Relaxed structures: amorphous Zn70In13Ga12Sn5 oxide

A learned potential made each cell by melting and quenching, and DFT then relaxed it at 0 K.

A cell of the glass, with its volume free (Ga6In6O54Sn2Zn32), relaxed in r2SCAN+rVV10:
100
Lattice="10.6461 0 0 0 10.6461 0 0 0 10.6461" pbc="T T T"
O 0.352 10.19 0.049
Zn 3.301 5.007 0.194
O 7.373 3.661 0.465
O 5.315 0.86 0.595
O 9.858 2.3 0.58
Zn 1.221 8.495 0.624
Zn 9.541 6.152 1.002
Zn 7.548 8.359 0.98
Zn 0.632 3.739 1.072
Sn 6.038 5.287 1.168
O 4.372 6.433 1.159
Zn 0.716 0.882 1.293
Ga 4.153 8.237 1.335
O 4.615 3.618 1.454
O 7.64 6.52 1.527
O 8.389 10.051 1.609
Ga 8.545 2.892 1.844
O 2.07 4.856 1.804
O 0.071 7.452 1.818
O 5.81 8.775 1.827
O 9.626 4.479 2.121
In 6.365 0.128 2.203
O 2.664 8.244 2.445
O 1.398 2.217 2.483
Zn 2.977 3.339 2.628
O 7.054 2.074 2.729
Zn 9.764 9.003 2.72
In 1.82 6.484 3.041
O 0.534 10.351 2.964
Zn 5.584 3.147 3.225
O 6.243 4.962 3.181
O 9.411 2.319 3.504
O 4.237 10.406 3.483
Zn 7.78 6.389 3.737
Zn 2.25 9.567 3.768
Ga 9.966 4.183 3.984
Sn 0.453 1.359 4.206
O 3.977 2.808 4.198
Zn 5.469 9.007 4.242
O 7.021 10.31 4.185
O 0.486 5.602 4.258
O 9.095 7.954 4.268
Zn 7.933 1.37 4.495
O 6.289 7.229 4.648
Ga 3.869 1.052 4.737
Zn 5.084 5.653 4.685
O 3.16 5.824 4.704
O 8.596 4.97 4.975
O 2.09 0.51 5.123
O 0.499 3.166 5.207
O 1.446 8.224 5.293
Zn 8.439 9.453 5.323
O 9.895 0.272 5.445
In 10.377 6.917 5.661
Zn 2.063 4.562 5.799
O 4.54 8.604 5.957
Zn 3.068 7.317 6.087
Zn 7.341 3.956 6.16
O 4.829 1.062 6.298
O 7.882 2.044 6.282
O 5.542 4.625 6.344
Zn 1.088 9.809 6.409
Zn 6.328 7.827 6.479
Zn 10.191 3.875 6.827
Zn 4.579 2.977 6.943
O 7.372 9.533 6.937
O 0.676 5.456 7.005
O 2.743 3.35 7.171
Zn 4.19 10.046 7.163
Zn 9.544 1.052 7.308
O 9.275 7.347 7.352
In 6.671 0.83 7.595
O 8.438 4.33 7.754
O 3.454 6.555 7.848
O 2.486 9.634 7.855
O 10.525 10.141 7.915
Zn 5.097 5.59 8.099
O 0.023 2.559 8.237
O 6.678 6.849 8.208
O 5.776 2.516 8.401
Ga 8.398 6.095 8.375
Ga 1.867 2.846 8.684
O 5.411 10.058 8.731
Zn 10.054 8.474 8.756
Zn 6.87 8.813 8.791
Zn 0.783 5.732 8.927
Zn 2.819 7.985 8.889
O 8.316 1.147 9.046
Zn 1.355 0.03 9.082
In 8.909 3.172 9.49
O 0.969 7.545 9.526
O 2.587 1.43 9.654
O 9.484 5.451 9.816
O 1.678 4.256 9.924
O 5.147 4.834 9.909
O 8.409 8.641 9.885
Zn 4.06 0.059 10.029
In 5.519 2.697 10.383
Zn 9.015 10.574 10.424
O 3.221 8.99 10.57

A cell of the glass, with its volume free (Ga6In6O55Sn2Zn33), relaxed in r2SCAN+rVV10:
102
Lattice="10.7084 0 0 0 10.7084 0 0 0 10.7084" pbc="T T T"
O 2.873 7.608 0.364
O 3.269 10.603 0.353
O 5.765 6.611 0.481
Zn 4.347 8.841 0.45
O 0.067 9.447 0.505
O 8.401 6.133 0.598
O 0.509 1.42 0.943
Zn 1.009 7.728 1.088
O 7.774 9.262 1.21
Zn 1.548 10.575 1.336
In 3.955 5.996 1.438
O 5.776 1.19 1.493
O 8.442 1.354 1.582
O 10.228 3.963 1.627
Zn 7.077 7.526 1.552
O 3.271 2.453 1.721
Sn 1.334 3.139 1.657
Zn 9.385 10.335 1.666
Zn 6.407 3.014 1.869
Zn 3.995 0.703 2.13
O 2.284 4.829 2.336
O 5.05 9.09 2.269
Zn 6.637 10.375 2.35
O 5.148 4.504 2.46
In 9.303 5.645 2.46
O 0.105 7.17 2.661
O 1.953 9.45 2.871
In 9.393 2.552 2.972
O 7.794 3.992 2.956
Zn 3.744 3.568 3.339
O 7.574 6.793 3.298
O 3.461 7.048 3.305
O 9.717 9.934 3.543
O 0.836 2.362 3.571
Zn 1.441 6.101 3.588
Ga 3.658 8.988 3.569
Zn 6.464 5.195 3.771
Zn 0.452 8.754 3.923
O 3.949 0.181 4.014
O 10.389 5.074 4.346
O 7.04 10.109 4.29
Zn 2.28 1.123 4.482
Zn 7.455 8.244 4.513
Ga 8.756 0.033 4.846
O 8.817 1.837 4.81
O 5.695 2.453 4.871
O 2.98 2.981 5.027
Ga 3.84 6.604 5.106
Zn 5.511 0.55 5.164
In 1.004 3.714 5.278
O 5.342 5.568 5.319
O 2.241 5.638 5.398
O 3.783 8.44 5.535
Zn 7.392 2.898 5.569
Zn 9.304 5.941 5.657
O 0.508 7.961 5.688
O 1.379 0.159 5.798
Zn 4.593 3.646 5.939
O 8.112 7.447 6.115
O 8.008 4.59 6.215
Zn 1.912 9.217 6.565
O 9.22 10.432 6.651
Zn 0.1 1.062 6.837
Zn 1.117 6.433 6.824
O 10.609 2.963 6.866
Zn 9.617 8.454 6.88
O 6.036 10.57 6.903
Zn 6.772 5.989 6.989
O 10.167 5.643 7.531
O 7.546 2.439 7.619
In 4.985 9.002 7.63
Zn 7.68 0.515 7.69
Ga 9.048 3.832 7.694
O 4.909 4.191 7.714
O 5.317 7.004 7.865
O 2.478 6.243 8.221
O 0.558 8.651 8.177
O 3.059 9.421 8.223
Ga 4.228 5.679 8.528
Zn 5.975 2.903 8.656
O 0.81 0.688 8.782
O 7.609 5.443 8.766
O 8.798 8.416 8.983
Zn 2.795 0.414 9.157
O 4.358 1.767 9.233
Zn 2.096 7.927 9.248
Sn 10.232 9.89 9.347
In 9.408 6.407 9.4
O 8.549 0.348 9.508
O 9.48 3.389 9.466
O 5.58 9.522 9.725
Zn 0.281 2.279 9.754
Zn 1.725 5.212 9.798
Zn 7.436 9.302 10.015
O 3.858 4.986 10.231
O 1.735 3.413 10.316
O 0.542 6.599 10.264
Zn 5.279 0.596 10.434
Zn 3.708 3.062 10.512
Ga 6.906 5.286 10.482
Zn 8.379 2.227 10.553
O 6.632 3.428 10.575

A cell of the glass, with its volume free (Ga4In6O53Sn3Zn32), relaxed in r2SCAN+rVV10:
98
Lattice="10.6761 0 0 0 10.6761 0 0 0 10.6761" pbc="T T T"
Zn 10.543 8.605 0.263
Zn 0.42 1.304 0.454
O 9.011 7.49 0.697
In 3.338 9.92 0.735
In 7.161 8.363 0.849
O 4.446 1.287 0.856
Zn 4.924 5.444 0.947
Ga 9.52 5.768 0.859
Zn 6.219 0.443 1.046
Zn 8.184 2.963 1.093
Zn 2.296 6.585 1.115
O 5.305 9.376 1.255
O 1.992 0.708 1.423
O 9.93 2.219 1.709
O 8.168 4.78 1.654
O 0.362 5.477 1.911
O 3.314 5.215 1.987
O 6.138 6.716 2.011
O 7.196 1.676 2.11
O 2.991 8.239 2.073
Zn 0.432 3.599 2.229
O 0.286 8.876 2.196
Zn 3.334 1.99 2.325
Zn 4.857 8.05 2.677
Zn 1.05 10.592 2.823
O 7.866 9.521 2.888
Zn 8.669 0.908 3.14
O 1.855 2.83 3.183
O 5.65 4.18 3.254
Sn 7.22 5.447 3.358
Zn 6.177 2.357 3.645
Sn 9.576 8.736 3.596
O 8.812 6.758 3.664
Zn 3.952 5.106 3.791
Zn 0.024 6.045 3.755
Zn 2.234 8.136 3.88
O 10.24 0.177 4.04
O 4.375 1.601 3.978
O 5.138 9.112 4.309
O 2.298 10.098 4.34
Ga 4.043 10.578 4.625
O 0.512 7.723 4.678
O 7.313 1.069 4.759
O 8.035 4.136 4.77
O 3.336 6.78 4.836
Ga 1.702 3.31 4.918
O 0.361 4.556 4.938
Zn 7.01 9.805 4.885
O 6.317 6.314 5.055
Zn 0.856 0.331 5.539
O 3.324 4.098 5.461
O 9.008 8.912 5.534
Zn 7.9 7.238 5.755
Ga 9.423 4.558 5.915
In 4.835 7.723 6.01
O 1.747 1.962 6.163
In 4.193 2.347 6.345
O 4.46 0.292 6.367
In 7.84 1.955 6.528
Zn 6.232 4.955 6.506
Zn 2.702 5.747 6.542
O 9.435 6.292 6.544
O 6.663 8.641 6.559
Sn 10.578 8.064 6.691
O 6.061 3.017 7.006
O 9.517 3.103 7.022
O 0.829 9.847 7.051
O 4.637 5.885 7.371
O 1.455 7.013 7.481
O 8.304 0.46 7.832
O 4.082 8.522 7.848
O 7.492 5.085 7.971
Zn 3.615 10.442 7.995
Zn 1.713 2.64 8.055
O 2.082 4.534 8.259
In 7.593 9.269 8.331
O 3.538 1.858 8.367
O 9.451 8.197 8.39
Zn 8.531 6.467 8.736
Zn 0.613 10.615 8.765
Zn 5.203 7.235 8.88
Zn 9.664 3.362 8.951
Zn 6.683 3.748 9.013
Zn 3.779 5.007 9.02
Zn 0.827 5.848 9.019
Zn 2.51 7.979 8.976
O 0.417 1.995 9.278
O 6.93 7.576 9.493
O 2.472 9.94 9.515
Zn 8.637 0.783 9.757
O 9.834 5.165 9.761
O 8.054 2.643 9.862
Zn 4.299 2.318 10.005
O 5.116 4.059 10.122
O 3.876 6.611 10.18
O 1.2 7.287 10.337
O 7.274 10.196 10.326
O 10.202 10.405 10.336

A cell of the glass, with its volume free (Ga6In6O54Sn2Zn32), relaxed in r2SCAN+rVV10:
100
Lattice="10.7925 0 0 0 10.7925 0 0 0 10.7925" pbc="T T T"
Zn 6.49 6.4 0.098
O 5.57 8.136 0.192
O 3.186 5.779 0.408
Ga 4.756 1.074 0.498
O 5.375 2.841 0.469
O 2.73 8.839 0.551
In 6.943 9.748 0.637
O 0.578 1.168 0.693
Ga 1.889 2.478 0.689
O 8.492 3.363 0.679
O 0.43 6.613 0.685
O 10.634 9.312 0.672
O 8.733 0.735 1.065
O 0.397 3.772 1.182
Zn 1.235 8.184 1.59
Zn 4.339 8.927 1.638
Sn 9.872 2.297 1.816
O 6.217 5.388 1.779
O 5.132 10.671 1.86
O 3.09 2.84 2.002
Zn 9.543 9.93 2.13
Zn 7.865 4.564 2.167
Zn 5.049 3.682 2.257
Zn 0.117 5.449 2.259
O 7.818 8.973 2.319
Zn 3.148 5.855 2.408
O 4.022 7.588 2.923
O 9.275 5.407 3.198
O 8.485 2.878 3.259
Zn 5.641 6.444 3.414
O 1.104 8.667 3.405
O 1.587 5.353 3.54
O 5.621 2.429 3.641
O 0.264 2.491 3.61
Zn 2.1 3.36 3.612
O 4.375 4.948 3.647
Zn 4.907 0.657 3.662
O 9.582 10.426 3.967
In 7.676 9.225 4.425
O 3.416 10.606 4.437
Zn 7.342 2.046 4.533
O 7.023 7.152 4.524
In 2.963 8.593 4.458
Zn 9.727 3.831 4.584
Zn 8.948 6.578 4.642
O 6.548 0.137 4.877
Zn 10.331 1.175 4.869
Ga 0.049 9.144 4.889
Zn 4.842 3.646 5.046
O 3.011 2.841 5.277
Zn 1.258 5.953 5.357
O 9.296 8.28 5.447
Zn 2.56 0.971 5.663
O 10.203 5.351 5.776
O 4.271 7.815 5.806
O 0.757 10.717 5.789
O 1.321 7.937 5.857
O 9.184 2.35 5.951
O 6.302 2.578 6.337
O 5.303 5.167 6.401
Zn 6.589 6.783 6.397
Ga 6.077 0.712 6.624
Zn 3.814 6.316 6.908
O 2.126 5.407 7.047
Zn 2.792 3.613 7.063
O 6.487 8.508 7.197
O 4.467 0.14 7.301
O 7.842 5.45 7.311
Zn 4.608 8.98 7.327
O 7.652 0.348 7.506
Ga 9.688 5.623 7.539
O 1.927 1.805 7.585
Zn 0.628 0.241 7.666
Ga 8.65 1.879 7.654
Sn 6.285 4.115 7.812
In 1.426 7.905 7.926
O 4.404 3.175 8.297
Zn 7.639 9.37 8.292
O 10.339 7.167 8.385
O 3.44 7.698 8.428
Zn 3.627 1.341 8.565
O 10.101 1.328 8.719
Zn 0.644 2.842 8.691
O 7.711 3.032 8.827
O 10.411 4.453 8.835
O 1.034 9.7 8.922
O 5.711 5.321 9.376
O 2.09 3.545 9.909
O 8.484 9.383 9.929
Zn 8.821 4.472 9.956
O 6.207 0.506 10.23
In 4.157 4.207 10.178
Zn 9.844 0.102 10.288
Zn 3.775 7.475 10.305
O 3.116 1.024 10.444
In 9.729 7.701 10.36
Zn 1.156 5.142 10.508
Zn 7.256 2.104 10.65
O 8.364 6.213 10.563
Zn 1.722 10.332 10.652

A cell of the glass, with its volume free (Ga6In6O54Sn2Zn32), relaxed in r2SCAN+rVV10:
100
Lattice="10.7479 0 0 0 10.7479 0 0 0 10.7479" pbc="T T T"
O 9.889 10.689 0.046
Zn 4.711 3.292 0.144
O 4.389 5.153 0.125
O 1.707 1.06 0.153
O 9.588 3.166 0.271
O 5.721 7.593 0.301
Zn 5.749 9.542 0.265
Zn 3.596 0.626 0.374
O 7.941 5.834 0.534
Zn 7.778 3.789 0.901
O 2.479 6.788 1.101
Zn 2.381 8.718 1.089
O 7.64 9.253 1.155
O 7.263 1.372 1.45
O 1.434 3.603 1.367
O 10.541 6.046 1.372
Zn 4.362 6.668 1.385
Zn 0.479 0.262 1.487
O 4.08 9.771 1.454
O 4.312 2.161 1.617
Zn 7.146 7.419 1.713
Zn 10.382 3.059 2.049
Zn 1.515 5.483 2.167
O 0.929 9.288 2.218
Zn 2.705 2.721 2.492
In 8.166 10.716 2.678
O 10.046 1.211 2.756
O 7.651 3.856 2.849
In 6.011 2.304 2.937
Zn 9.485 5.886 2.89
O 5.256 6.63 3.057
Zn 4.585 10.019 3.241
O 7.931 6.843 3.491
O 2.515 4.529 3.629
O 10.259 4.135 3.703
Zn 6.642 5.339 3.713
Ga 0.204 8.64 3.762
O 9.21 9.301 3.817
O 6.531 9.672 3.93
O 2.047 1.756 4.062
O 0.146 6.827 4.137
O 4.886 0.935 4.215
O 5.449 3.89 4.248
Zn 0.386 0.727 4.283
O 7.528 1.431 4.42
O 3.635 8.856 4.502
Ga 4.674 7.375 4.618
In 8.703 3.077 4.674
Ga 3.895 4.485 4.887
In 1.147 3.515 4.955
Sn 7.829 8.388 4.985
O 0.778 9.804 5.101
Ga 6.34 0.321 5.401
Zn 3.556 1.505 5.474
Ga 9.989 6.081 5.607
O 10.41 2.09 5.688
O 3.783 6.132 5.692
O 6.229 7.357 5.651
O 8.483 4.897 5.764
O 3.019 3.364 6.158
In 2.464 9.296 6.156
O 9.163 7.55 6.348
O 0.59 5.043 6.39
O 7.509 9.887 6.381
Zn 2.192 6.071 6.836
O 5.361 0.968 6.876
O 2.551 0.544 7.005
Zn 0.471 0.972 7.083
O 1.438 7.827 7.25
O 6.227 3.813 7.27
Ga 7.582 5.036 7.447
Zn 5.547 7.612 7.447
O 4.101 8.791 7.548
Zn 8.575 10.662 7.71
Zn 10.357 8.231 7.785
Zn 2.705 2.438 7.952
Zn 10.72 4.086 8.01
O 10.434 10.208 7.977
Zn 4.726 4.745 8.142
Zn 4.357 10.591 8.144
O 6.457 6.259 8.33
O 0.835 2.416 8.417
O 3.294 6.013 8.459
In 6.143 2.129 8.588
O 9.062 4.902 8.551
O 7.986 1.262 8.816
Zn 2.794 7.887 8.823
O 4.146 2.963 8.991
O 0.791 4.963 9.641
O 9.768 7.642 9.571
Zn 0.776 10.457 9.64
O 5.105 0.284 9.846
O 2.206 9.225 9.954
O 6.54 3.545 10.219
Zn 6.229 5.805 10.222
Zn 2.545 5.519 10.262
Sn 9.757 5.746 10.313
Zn 0.863 2.863 10.389
Zn 8.582 1.432 10.63
Zn 9.098 8.952 10.722

A cell of the glass, with its volume free (Ga6In6O54Sn2Zn32), relaxed in r2SCAN+rVV10:
100
Lattice="10.6515 0 0 0 10.6515 0 0 0 10.6515" pbc="T T T"
O 3.554 3.468 0.095
Zn 9.022 1.228 0.185
O 4.602 6.212 0.248
Zn 0.388 9.274 0.221
O 7.085 1.458 0.406
Zn 3.209 7.775 0.418
Zn 0.086 6.299 0.533
Zn 6.204 10.415 0.5
O 1.931 1.302 0.711
Ga 3.452 10.633 0.674
Zn 7.955 5.373 0.826
O 1.994 6.296 0.792
Zn 8.381 8.46 0.847
O 6.47 4.1 0.88
O 9.702 4.591 0.918
O 4.7 9.072 0.935
O 2.128 9.357 1.202
O 10.152 7.92 1.443
O 4.499 1.13 1.844
Ga 5.246 5.287 1.783
Sn 3.004 2.712 1.872
O 9.702 1.404 1.976
Zn 6.192 2.451 1.965
O 7.236 9.524 2.048
O 6.787 6.476 2.107
Zn 0.829 0.701 2.339
Zn 10.249 3.356 2.272
O 1.56 4.017 2.559
Zn 2.265 5.896 2.708
In 5.572 8.28 2.722
O 4.568 3.698 2.798
Zn 8.235 0.303 2.95
O 4.222 6.421 2.993
Zn 2.268 9.088 3.221
O 2.327 1.546 3.423
Zn 10.372 8.144 3.368
O 7.221 1.931 3.525
O 1.531 7.38 3.664
O 0.487 9.975 3.677
Zn 4.105 0.69 3.761
Zn 7.73 6.314 3.789
O 4.076 9.405 3.868
O 8.818 4.747 3.981
O 10.242 2.466 4.309
Ga 8.435 3.017 4.366
Zn 1.364 3.331 4.493
O 6.356 7.605 4.598
O 9.227 7.355 4.662
Zn 4.567 3.346 4.849
Zn 4.901 6.226 4.839
O 8.366 10.398 4.906
Zn 10.288 0.521 4.954
O 4.924 1.437 5.343
O 5.775 4.67 5.433
O 1.163 5.24 5.459
Zn 1.751 7.089 5.562
O 2.816 3.104 5.717
Zn 4.5 9.021 5.734
In 9.81 5.445 5.801
In 6.85 0.884 5.937
In 7.836 8.418 5.887
O 7.881 2.818 6.125
O 3.705 7.211 6.057
Zn 3.171 1.421 6.569
O 6.132 9.616 6.611
O 10.501 0.849 6.844
O 1.195 8.39 6.846
O 8.184 6.108 6.889
O 3.495 10.227 7.069
Zn 1.729 4.02 7.171
O 10.406 3.851 7.255
In 6.704 4.56 7.297
Zn 10.521 9.678 7.447
Sn 9.231 2.263 7.646
O 8.924 8.644 7.665
Ga 3.883 6.511 7.763
O 7.74 0.924 7.929
O 5.67 6.27 8.058
Ga 2.375 9.103 8.05
O 2.398 2.244 8.253
O 2.819 5.16 8.278
Zn 5.123 10.173 8.299
O 5.442 3.046 8.38
Zn 9.021 6.867 8.537
O 8.098 3.767 8.757
Zn 8.122 9.948 8.849
O 3.565 8 8.961
O 1.147 9.961 9.149
Ga 3.948 2.449 9.232
O 10.552 6.048 9.278
Zn 1.214 1.283 9.445
O 10.135 2.182 9.53
Zn 9.938 4.251 9.492
O 6.399 9.334 9.492
O 4.255 0.622 9.734
In 5.931 7.348 9.803
Zn 6.718 2.931 9.854
Zn 2.914 5.198 10.17
O 7.923 6.957 10.255
O 9.241 9.956 10.445
